Relaxed structures from a DFT study of interstitial C at the coincidence interface of B20 CoSi(001) with Ti-terminated TiN(111)

They can include metastable forms and reference structures, such as a clean host or a free molecule. Learned potentials proposed many of the starting structures, and made any amorphous part.

A slab (CCo72N45Si72Ti60, net moment 6.8 μB), relaxed in r2SCAN with the first 54 atoms held:
250
Lattice="8.7644 0 0 -4.3822 13.1466 0 0 0 34.04" pbc="T T F"
N 2.917 3.534 12.516
N 0.014 3.611 12.501
N -1.472 6.168 12.519
N 1.44 6.208 12.533
N 4.38 0.949 12.618
N 1.45 0.997 12.553
N 7.294 0.954 12.572
N 5.823 3.569 12.569
N 4.365 6.162 12.551
N -0.006 8.824 12.609
N 2.901 8.774 12.597
N 5.819 8.817 12.614
N -1.475 11.44 12.634
N 4.403 11.509 12.608
N 1.457 11.472 12.668
Ti 7.329 2.768 13.596
Ti 2.895 5.268 13.582
Ti 2.973 10.552 13.641
Ti 0.004 0.122 13.714
Ti 2.877 0.099 13.688
Ti -0.015 5.352 13.735
Ti -1.472 7.897 13.672
Ti 5.854 0.094 13.85
Ti 4.371 2.693 13.777
Ti 1.453 2.789 13.754
Ti 5.835 5.296 13.75
Ti 1.444 7.903 13.841
Ti 4.337 7.865 13.765
Ti -2.953 10.542 13.784
Ti -0.01 10.596 13.877
Si 2.731 1.835 15.731
Co -0.924 4.048 15.664
Co 3.558 4.154 15.66
Si 2.69 6.474 15.738
Si 6.923 1.785 15.807
Si -1.687 6.347 15.753
Co -0.784 8.612 15.798
Co 3.519 8.699 15.791
Co -0.718 12.825 15.825
Co 3.406 12.785 15.813
Si -1.666 10.73 15.935
Si 2.469 10.727 15.968
Si 1.313 4.169 16.13
Si -3.056 12.839 16.119
Si 5.69 4.057 16.34
Si 5.723 8.518 16.328
Co 0.435 1.923 16.429
Co 0.453 6.366 16.543
Co 4.849 6.366 16.525
Si 1.326 8.508 16.544
Co 4.838 10.729 16.612
Si 1.307 12.811 16.645
Co 4.795 1.92 16.656
Co 0.402 10.696 16.824
C -1.472 6.272 5.312
Ti -0.073 5.403 6.41
Ti 5.897 5.404 6.415
Ti -1.47 7.902 6.433
Ti -0.015 0.084 6.527
Ti 2.912 0.078 6.524
Ti 5.839 0.085 6.53
Ti 1.441 2.725 6.511
Ti 4.382 2.724 6.513
Ti 7.297 2.706 6.521
Ti 2.911 5.365 6.513
Ti 1.458 7.993 6.526
Ti 4.364 7.992 6.525
Ti -2.926 10.592 6.541
Ti -0.016 10.591 6.544
Ti 2.912 10.594 6.546
N -0.011 1.833 7.638
N 2.916 1.833 7.629
N 5.834 1.832 7.641
N -1.472 4.477 7.617
N 1.464 4.462 7.612
N 4.362 4.462 7.612
N 2.912 7.104 7.639
N -0.012 7.105 7.651
N 5.834 7.105 7.652
N -1.47 9.742 7.662
N 1.449 9.726 7.668
N 4.372 9.724 7.665
N -2.93 12.348 7.654
N -0.007 12.349 7.656
N 2.91 12.345 7.658
Ti -0.005 3.589 8.832
Ti 2.917 3.567 8.843
Ti 5.824 3.581 8.835
Ti 1.46 6.197 8.826
Ti 4.363 6.194 8.833
Ti 4.374 0.948 8.861
Ti 7.293 0.947 8.861
Ti 1.453 0.956 8.852
Ti -1.471 6.21 8.863
Ti 2.909 8.842 8.884
Ti -2.923 8.86 8.875
Ti -0.019 8.858 8.875
Ti -1.464 11.489 8.891
Ti 1.447 11.47 8.883
Ti 4.375 11.472 8.875
N -0.009 0.074 10.124
N 2.92 0.068 10.126
N 5.828 0.069 10.136
N 1.455 2.704 10.092
N 4.38 2.698 10.097
N 7.291 2.712 10.09
N -0.008 5.345 10.092
N 2.914 5.333 10.082
N 5.827 5.335 10.092
N -1.475 7.968 10.121
N 1.444 7.969 10.122
N 4.376 7.963 10.116
N -2.929 10.591 10.14
N 2.908 10.589 10.142
N -0.008 10.59 10.153
Ti 0.005 1.83 11.337
Ti 1.435 4.449 11.3
Ti 4.394 4.444 11.342
Ti -1.482 4.471 11.338
Ti 2.917 1.823 11.355
Ti 5.828 1.814 11.356
Ti -0.003 7.091 11.358
Ti 2.906 7.095 11.363
Ti 5.818 7.078 11.363
Ti -1.464 9.72 11.414
Ti 1.436 9.722 11.423
Ti 4.372 9.714 11.396
Ti -2.938 12.324 11.366
Ti 0.009 12.325 11.438
Ti 2.908 12.354 11.403
Co 2.559 0.958 17.848
Co -1.782 5.374 17.844
Co 2.593 5.376 17.804
Co 7.019 0.998 17.944
Si -0.875 3.224 17.879
Si 3.455 3.244 17.884
Si -0.892 7.61 17.942
Si 3.506 7.627 17.928
Co -1.811 9.732 17.966
Co 2.615 9.761 18.011
Si -0.923 12.005 18.041
Si 3.509 11.985 18.012
Si 0.465 1.039 18.705
Si 0.474 5.404 18.676
Si 4.842 5.405 18.677
Si 4.835 1.047 18.78
Co 1.345 3.159 18.759
Co 5.74 3.175 18.788
Co 1.358 7.539 18.812
Co 5.729 7.533 18.801
Si 4.842 9.792 18.774
Si 0.469 9.78 18.858
Co -3.042 11.93 18.859
Co 1.355 11.947 18.903
Co -0.843 4.101 20.045
Co 3.521 4.099 20.038
Si 2.643 1.868 20.125
Si 7.047 1.875 20.143
Si -1.723 6.219 20.118
Si 2.663 6.223 20.113
Co -0.863 8.45 20.109
Co 3.536 8.457 20.106
Co -0.87 12.882 20.125
Co 3.545 12.879 20.124
Si -1.733 10.612 20.186
Si 2.669 10.622 20.197
Si 1.29 4.048 20.925
Si 5.669 4.051 20.927
Co 0.422 1.917 21.005
Co 4.791 1.917 21.004
Co 0.418 6.274 20.99
Co 4.796 6.272 20.985
Si 1.294 8.407 20.974
Si 5.672 8.41 20.965
Co 0.41 10.666 21.047
Co 4.801 10.666 21.037
Si -3.101 12.819 20.985
Si 1.281 12.822 20.998
Co 2.602 0.998 22.291
Co 6.987 0.998 22.29
Si -0.902 3.233 22.324
Si 3.475 3.233 22.323
Co -1.778 5.36 22.272
Co 2.604 5.361 22.271
Si -0.902 7.592 22.341
Si 3.484 7.593 22.34
Co -1.782 9.737 22.308
Co 2.604 9.738 22.307
Si -0.91 11.993 22.36
Si 3.48 11.994 22.358
Si 0.468 5.412 23.137
Si 4.849 5.412 23.137
Si 0.464 1.042 23.152
Si 4.845 1.044 23.154
Co 1.336 3.181 23.198
Co 5.718 3.181 23.195
Co 1.336 7.551 23.21
Co 5.717 7.551 23.21
Si 0.468 9.793 23.169
Si 4.85 9.793 23.166
Co -3.048 11.945 23.223
Co 1.335 11.945 23.222
Co -0.844 4.105 24.475
Co 3.538 4.106 24.474
Si -1.734 6.238 24.548
Si 2.648 6.239 24.548
Co -0.844 8.48 24.488
Co 3.538 8.481 24.488
Co -0.844 12.875 24.491
Co 3.538 12.874 24.491
Si 2.646 1.867 24.553
Si 7.028 1.867 24.552
Si -1.735 10.624 24.564
Si 2.648 10.625 24.562
Co 0.399 1.89 25.378
Co 4.781 1.89 25.377
Si 1.28 4.041 25.362
Si 5.662 4.041 25.36
Co 0.4 6.265 25.373
Co 4.782 6.265 25.373
Si 1.282 8.418 25.371
Si 5.664 8.419 25.371
Co 0.399 10.649 25.385
Co 4.782 10.649 25.386
Si -3.103 12.807 25.375
Si 1.28 12.807 25.375
Co 2.64 0.958 26.657
Co 7.022 0.958 26.656
Co -1.741 5.334 26.651
Co 2.642 5.335 26.65
Co -1.741 9.716 26.662
Co 2.641 9.716 26.661
Si -0.869 3.192 26.917
Si 3.513 3.192 26.917
Si -0.868 7.568 26.918
Si 3.514 7.568 26.918
Si -0.871 11.956 26.923
Si 3.512 11.956 26.922
Si 0.498 0.959 27.541
Si 4.881 0.959 27.541
Co 1.319 3.132 27.491
Co 5.701 3.132 27.49
Si 0.499 5.338 27.536
Si 4.882 5.337 27.536
Co 1.32 7.509 27.494
Co 5.702 7.509 27.494
Si 0.5 9.717 27.545
Si 4.882 9.717 27.545
Co -3.065 11.895 27.498
Co 1.318 11.895 27.498

A slab (CCo72N45Si72Ti60, net moment 7.5 μB), relaxed in r2SCAN with the first 54 atoms held:
250
Lattice="8.7644 0 0 -4.3822 13.1466 0 0 0 34.04" pbc="T T F"
N 2.917 3.534 12.516
N 0.014 3.611 12.501
N -1.472 6.168 12.519
N 1.44 6.208 12.533
N 4.38 0.949 12.618
N 1.45 0.997 12.553
N 7.294 0.954 12.572
N 5.823 3.569 12.569
N 4.365 6.162 12.551
N -0.006 8.824 12.609
N 2.901 8.774 12.597
N 5.819 8.817 12.614
N -1.475 11.44 12.634
N 4.403 11.509 12.608
N 1.457 11.472 12.668
Ti 7.329 2.768 13.596
Ti 2.895 5.268 13.582
Ti 2.973 10.552 13.641
Ti 0.004 0.122 13.714
Ti 2.877 0.099 13.688
Ti -0.015 5.352 13.735
Ti -1.472 7.897 13.672
Ti 5.854 0.094 13.85
Ti 4.371 2.693 13.777
Ti 1.453 2.789 13.754
Ti 5.835 5.296 13.75
Ti 1.444 7.903 13.841
Ti 4.337 7.865 13.765
Ti -2.953 10.542 13.784
Ti -0.01 10.596 13.877
Si 2.731 1.835 15.731
Co -0.924 4.048 15.664
Co 3.558 4.154 15.66
Si 2.69 6.474 15.738
Si 6.923 1.785 15.807
Si -1.687 6.347 15.753
Co -0.784 8.612 15.798
Co 3.519 8.699 15.791
Co -0.718 12.825 15.825
Co 3.406 12.785 15.813
Si -1.666 10.73 15.935
Si 2.469 10.727 15.968
Si 1.313 4.169 16.13
Si -3.056 12.839 16.119
Si 5.69 4.057 16.34
Si 5.723 8.518 16.328
Co 0.435 1.923 16.429
Co 0.453 6.366 16.543
Co 4.849 6.366 16.525
Si 1.326 8.508 16.544
Co 4.838 10.729 16.612
Si 1.307 12.811 16.645
Co 4.795 1.92 16.656
Co 0.402 10.696 16.824
C -1.467 9.67 5.305
Ti -0.005 0.083 6.529
Ti 2.912 0.079 6.545
Ti 5.831 0.084 6.532
Ti 1.452 2.712 6.504
Ti 4.372 2.712 6.507
Ti 7.297 2.716 6.509
Ti -0.007 5.353 6.505
Ti 2.911 5.358 6.502
Ti 5.832 5.356 6.509
Ti 1.445 7.984 6.531
Ti 4.379 7.984 6.532
Ti -1.471 8.057 6.463
Ti -2.857 10.575 6.461
Ti -0.083 10.576 6.466
Ti 2.914 10.601 6.531
N -0.012 1.828 7.637
N 2.916 1.828 7.636
N 5.835 1.828 7.64
N -1.472 4.472 7.623
N 1.453 4.467 7.623
N 4.374 4.467 7.623
N 0.001 7.108 7.636
N 2.913 7.105 7.625
N 5.821 7.108 7.639
N 1.45 9.721 7.645
N 4.373 9.72 7.644
N 2.911 12.342 7.65
N -2.922 12.358 7.662
N -0.014 12.36 7.664
N -1.47 9.738 7.805
Ti -0.014 3.582 8.831
Ti 2.918 3.581 8.838
Ti 5.834 3.576 8.834
Ti -1.471 6.233 8.826
Ti 1.458 6.213 8.833
Ti 4.365 6.209 8.84
Ti 7.294 0.943 8.858
Ti 1.454 0.961 8.856
Ti 4.373 0.953 8.865
Ti -2.945 8.84 8.885
Ti 0.005 8.838 8.884
Ti 2.91 8.834 8.863
Ti -1.464 11.493 8.899
Ti 1.443 11.455 8.858
Ti 4.383 11.458 8.85
N -0.009 0.072 10.123
N 2.921 0.068 10.132
N 5.83 0.066 10.135
N 1.456 2.706 10.095
N 4.379 2.7 10.1
N 7.291 2.704 10.095
N -0.01 5.348 10.088
N 2.915 5.33 10.087
N 5.831 5.34 10.089
N -1.475 7.963 10.126
N 1.45 7.971 10.13
N 4.371 7.965 10.124
N -2.931 10.593 10.147
N 2.908 10.589 10.135
N -0.005 10.591 10.158
Ti 0.005 1.831 11.341
Ti 1.439 4.446 11.305
Ti 4.392 4.442 11.347
Ti -1.482 4.472 11.339
Ti 2.917 1.821 11.356
Ti 5.828 1.815 11.359
Ti -0.005 7.09 11.363
Ti 2.906 7.094 11.359
Ti 5.821 7.075 11.369
Ti -1.464 9.722 11.413
Ti 1.439 9.725 11.421
Ti 4.369 9.718 11.395
Ti -2.942 12.325 11.366
Ti 0.012 12.326 11.439
Ti 2.908 12.353 11.396
Co 2.559 0.958 17.848
Co -1.782 5.374 17.844
Co 2.593 5.376 17.804
Co 7.019 0.998 17.944
Si -0.875 3.223 17.88
Si 3.455 3.244 17.884
Si -0.892 7.61 17.942
Si 3.506 7.627 17.928
Co -1.811 9.732 17.966
Co 2.615 9.761 18.011
Si -0.923 12.005 18.041
Si 3.509 11.985 18.012
Si 0.465 1.039 18.705
Si 0.474 5.404 18.676
Si 4.842 5.405 18.677
Si 4.835 1.047 18.78
Co 1.345 3.16 18.759
Co 5.74 3.175 18.788
Co 1.358 7.539 18.812
Co 5.729 7.533 18.801
Si 4.842 9.792 18.774
Si 0.469 9.78 18.858
Co -3.042 11.93 18.859
Co 1.355 11.947 18.903
Co -0.843 4.101 20.045
Co 3.52 4.099 20.038
Si 2.643 1.868 20.125
Si 7.047 1.875 20.143
Si -1.723 6.219 20.118
Si 2.662 6.223 20.113
Co -0.863 8.45 20.109
Co 3.536 8.457 20.106
Co -0.87 12.882 20.125
Co 3.544 12.879 20.124
Si -1.733 10.612 20.186
Si 2.669 10.622 20.197
Si 1.29 4.048 20.925
Si 5.668 4.051 20.927
Co 0.422 1.917 21.005
Co 4.791 1.917 21.004
Co 0.418 6.274 20.99
Co 4.796 6.272 20.985
Si 1.294 8.407 20.974
Si 5.672 8.41 20.965
Co 0.409 10.665 21.047
Co 4.801 10.665 21.037
Si -3.101 12.819 20.985
Si 1.28 12.822 20.998
Co 2.601 0.998 22.291
Co 6.987 0.998 22.29
Si -0.902 3.233 22.323
Si 3.475 3.233 22.323
Co -1.778 5.36 22.272
Co 2.604 5.361 22.271
Si -0.902 7.592 22.341
Si 3.483 7.593 22.34
Co -1.782 9.737 22.307
Co 2.604 9.738 22.307
Si -0.91 11.993 22.36
Si 3.48 11.994 22.358
Si 0.467 5.412 23.137
Si 4.849 5.412 23.136
Si 0.463 1.042 23.152
Si 4.844 1.043 23.153
Co 1.336 3.181 23.198
Co 5.718 3.181 23.195
Co 1.335 7.551 23.21
Co 5.717 7.551 23.209
Si 0.467 9.793 23.169
Si 4.85 9.793 23.166
Co -3.048 11.945 23.223
Co 1.335 11.945 23.222
Co -0.844 4.105 24.475
Co 3.537 4.106 24.474
Si -1.735 6.238 24.547
Si 2.648 6.238 24.548
Co -0.844 8.48 24.488
Co 3.538 8.481 24.488
Co -0.845 12.874 24.491
Co 3.538 12.874 24.491
Si 2.645 1.867 24.553
Si 7.028 1.867 24.552
Si -1.735 10.624 24.563
Si 2.648 10.625 24.563
Co 0.399 1.89 25.377
Co 4.781 1.89 25.376
Si 1.28 4.041 25.361
Si 5.662 4.041 25.36
Co 0.399 6.265 25.372
Co 4.782 6.265 25.372
Si 1.282 8.418 25.371
Si 5.664 8.418 25.371
Co 0.399 10.649 25.385
Co 4.782 10.649 25.386
Si -3.103 12.807 25.375
Si 1.28 12.807 25.375
Co 2.64 0.957 26.657
Co 7.022 0.957 26.656
Co -1.741 5.334 26.65
Co 2.641 5.334 26.65
Co -1.741 9.716 26.661
Co 2.641 9.716 26.661
Si -0.87 3.192 26.917
Si 3.513 3.192 26.917
Si -0.869 7.568 26.918
Si 3.514 7.568 26.918
Si -0.871 11.956 26.923
Si 3.511 11.956 26.922
Si 0.498 0.959 27.541
Si 4.88 0.959 27.541
Co 1.319 3.132 27.491
Co 5.701 3.132 27.49
Si 0.499 5.337 27.536
Si 4.881 5.337 27.535
Co 1.32 7.508 27.494
Co 5.702 7.508 27.494
Si 0.5 9.717 27.545
Si 4.882 9.717 27.545
Co -3.065 11.895 27.498
Co 1.317 11.895 27.498

A slab (CCo72N45Si72Ti60, net moment 8.7 μB), relaxed in r2SCAN with the first 54 atoms held:
250
Lattice="8.7644 0 0 -4.3822 13.1466 0 0 0 34.04" pbc="T T F"
N 2.917 3.534 12.516
N 0.014 3.611 12.501
N -1.472 6.168 12.519
N 1.44 6.208 12.533
N 4.38 0.949 12.618
N 1.45 0.997 12.553
N 7.294 0.954 12.572
N 5.823 3.569 12.569
N 4.365 6.162 12.551
N -0.006 8.824 12.609
N 2.901 8.774 12.597
N 5.819 8.817 12.614
N -1.475 11.44 12.634
N 4.403 11.509 12.608
N 1.457 11.472 12.668
Ti 7.329 2.768 13.596
Ti 2.895 5.268 13.582
Ti 2.973 10.552 13.641
Ti 0.004 0.122 13.714
Ti 2.877 0.099 13.688
Ti -0.015 5.352 13.735
Ti -1.472 7.897 13.672
Ti 5.854 0.094 13.85
Ti 4.371 2.693 13.777
Ti 1.453 2.789 13.754
Ti 5.835 5.296 13.75
Ti 1.444 7.903 13.841
Ti 4.337 7.865 13.765
Ti -2.953 10.542 13.784
Ti -0.01 10.596 13.877
Si 2.731 1.835 15.731
Co -0.924 4.048 15.664
Co 3.558 4.154 15.66
Si 2.69 6.474 15.738
Si 6.923 1.785 15.807
Si -1.687 6.347 15.753
Co -0.784 8.612 15.798
Co 3.519 8.699 15.791
Co -0.718 12.825 15.825
Co 3.406 12.785 15.813
Si -1.666 10.73 15.935
Si 2.469 10.727 15.968
Si 1.313 4.169 16.13
Si -3.056 12.839 16.119
Si 5.69 4.057 16.34
Si 5.723 8.518 16.328
Co 0.435 1.923 16.429
Co 0.453 6.366 16.543
Co 4.849 6.366 16.525
Si 1.326 8.508 16.544
Co 4.838 10.729 16.612
Si 1.307 12.811 16.645
Co 4.795 1.92 16.656
Co 0.402 10.696 16.824
Ti -0.01 0.081 6.525
Ti 2.912 0.08 6.526
Ti 5.834 0.082 6.527
Ti 1.451 2.716 6.505
Ti 4.373 2.715 6.508
Ti 7.296 2.717 6.509
Ti -0.011 5.357 6.502
Ti 2.911 5.357 6.504
Ti 5.834 5.36 6.505
Ti -1.471 7.991 6.519
Ti 1.449 7.992 6.52
Ti 4.373 7.991 6.52
Ti -2.931 10.608 6.531
Ti -0.011 10.607 6.534
Ti 2.912 10.61 6.535
N -0.01 1.831 7.634
N 2.915 1.831 7.635
N 5.833 1.831 7.638
N -1.473 4.468 7.623
N 1.453 4.468 7.624
N 4.373 4.469 7.624
N -0.011 7.105 7.639
N 2.912 7.104 7.637
N 5.833 7.106 7.641
N -1.471 9.73 7.661
N 1.451 9.73 7.662
N 4.371 9.729 7.66
N 2.91 12.35 7.658
N -2.928 12.35 7.658
N -0.009 12.35 7.66
Ti -0.013 3.582 8.833
Ti 2.917 3.58 8.838
Ti 5.832 3.575 8.835
Ti -1.472 6.214 8.844
Ti 1.453 6.214 8.834
Ti 4.37 6.211 8.841
Ti 4.373 0.946 8.862
Ti 7.293 0.949 8.858
Ti 1.454 0.953 8.853
Ti -2.93 8.847 8.875
Ti -0.011 8.845 8.874
Ti 2.909 8.843 8.872
Ti -1.464 11.472 8.884
Ti 1.45 11.469 8.883
Ti 4.373 11.471 8.874
N -0.009 0.074 10.124
N 2.92 0.064 10.126
N 5.829 0.068 10.136
N 1.457 2.704 10.092
N 4.378 2.697 10.097
N 7.291 2.704 10.094
N -0.01 5.345 10.091
N 2.914 5.334 10.084
N 5.83 5.337 10.091
N -1.475 7.966 10.121
N 1.448 7.971 10.124
N 4.372 7.966 10.118
N -2.929 10.59 10.139
N 2.908 10.589 10.14
N -0.009 10.589 10.151
Ti 0.006 1.829 11.339
Ti 1.438 4.448 11.306
Ti 4.392 4.443 11.346
Ti -1.482 4.471 11.341
Ti 2.917 1.825 11.356
Ti 5.827 1.812 11.358
Ti -0.004 7.092 11.362
Ti 2.906 7.094 11.361
Ti 5.819 7.078 11.368
Ti -1.464 9.723 11.417
Ti 1.437 9.722 11.421
Ti 4.372 9.714 11.395
Ti -2.937 12.325 11.366
Ti 0.008 12.326 11.438
Ti 2.908 12.355 11.401
Co 2.559 0.957 17.847
Co -1.782 5.375 17.844
Co 2.593 5.377 17.804
Co 7.02 0.997 17.943
Si -0.875 3.223 17.878
Si 3.454 3.244 17.882
Si -0.892 7.611 17.943
Si 3.506 7.628 17.928
Co -1.811 9.732 17.967
Co 2.615 9.761 18.012
Si -0.923 12.004 18.041
Si 3.509 11.984 18.013
Si 0.465 1.037 18.704
Si 0.473 5.405 18.675
Si 4.841 5.407 18.676
Si 4.836 1.045 18.779
Co 1.344 3.16 18.756
Co 5.739 3.175 18.785
Co 1.357 7.541 18.812
Co 5.728 7.536 18.802
Si 4.842 9.792 18.776
Si 0.468 9.779 18.859
Co -3.041 11.929 18.86
Co 1.355 11.945 18.904
Co -0.846 4.101 20.041
Co 3.519 4.1 20.035
Si 2.642 1.866 20.12
Si 7.046 1.872 20.14
Si -1.725 6.222 20.117
Si 2.661 6.225 20.111
Co -0.864 8.452 20.111
Co 3.535 8.458 20.109
Co -0.868 12.88 20.125
Co 3.544 12.876 20.126
Si -1.734 10.611 20.189
Si 2.67 10.621 20.202
Si 1.286 4.05 20.918
Si 5.668 4.052 20.922
Co 0.42 1.915 20.999
Co 4.791 1.915 21
Co 0.415 6.278 20.986
Co 4.794 6.275 20.985
Si 1.294 8.409 20.978
Si 5.671 8.412 20.969
Co 4.804 10.663 21.043
Si -3.101 12.816 20.984
Si 1.282 12.817 20.999
Co 0.411 10.662 21.05
Co 2.603 0.996 22.284
Co 6.99 0.993 22.287
Si -0.906 3.233 22.314
Si 3.473 3.232 22.312
Co -1.78 5.364 22.269
Co 2.601 5.361 22.264
Si -0.905 7.596 22.345
Si 3.483 7.597 22.345
Co -1.784 9.738 22.316
Co 2.608 9.738 22.315
Si -0.906 11.992 22.359
Si 3.481 11.987 22.364
Si 0.462 1.04 23.143
Si 4.849 1.039 23.144
Si 0.458 5.413 23.128
Si 4.848 5.411 23.126
Co 1.331 3.183 23.184
Co 5.718 3.18 23.185
Co 1.33 7.552 23.218
Co 5.714 7.557 23.218
Si 0.472 9.789 23.174
Si 4.846 9.797 23.186
Co -3.044 11.945 23.226
Co 1.342 11.934 23.231
Si 2.651 1.873 24.534
Si 7.028 1.866 24.541
Co -0.857 4.109 24.467
Co 3.538 4.099 24.457
Si -1.74 6.244 24.543
Si 2.635 6.213 24.519
Co -0.849 8.488 24.498
Co 3.53 8.474 24.509
Co -0.833 12.879 24.485
Co 3.543 12.87 24.497
Si -1.721 10.637 24.563
Si 2.662 10.617 24.603
Si 1.261 4.035 25.338
Si 5.661 4.033 25.35
Co 0.397 1.9 25.355
Co 4.785 1.888 25.363
Co 0.38 6.266 25.375
Co 4.779 6.256 25.362
Si 1.276 8.418 25.388
Si 5.655 8.436 25.389
Co 0.429 10.637 25.399
Co 4.79 10.672 25.429
Si -3.093 12.834 25.356
Si 1.292 12.809 25.371
Co 2.655 0.98 26.638
Co 7.028 0.97 26.648
Co 2.607 5.296 26.636
Co -1.768 5.348 26.652
Co -1.729 9.748 26.656
Si 3.402 7.378 26.824
Co 2.672 9.625 26.767
Si -0.875 3.2 26.908
Si 3.514 3.178 26.916
Si -0.929 7.578 26.92
Si -0.823 11.995 26.916
Si 3.555 12.006 26.968
Si 0.494 1.014 27.527
Si 4.892 0.961 27.531
Co 1.314 3.145 27.475
Co 5.702 3.123 27.478
Si 0.461 5.319 27.531
Si 4.854 5.283 27.528
Co 1.241 7.503 27.511
Co 5.624 7.508 27.523
Co 1.352 11.897 27.492
Co -2.995 12.041 27.508
Si 0.457 9.735 27.567
Si 5.094 9.994 27.735
C 3.976 8.639 27.992
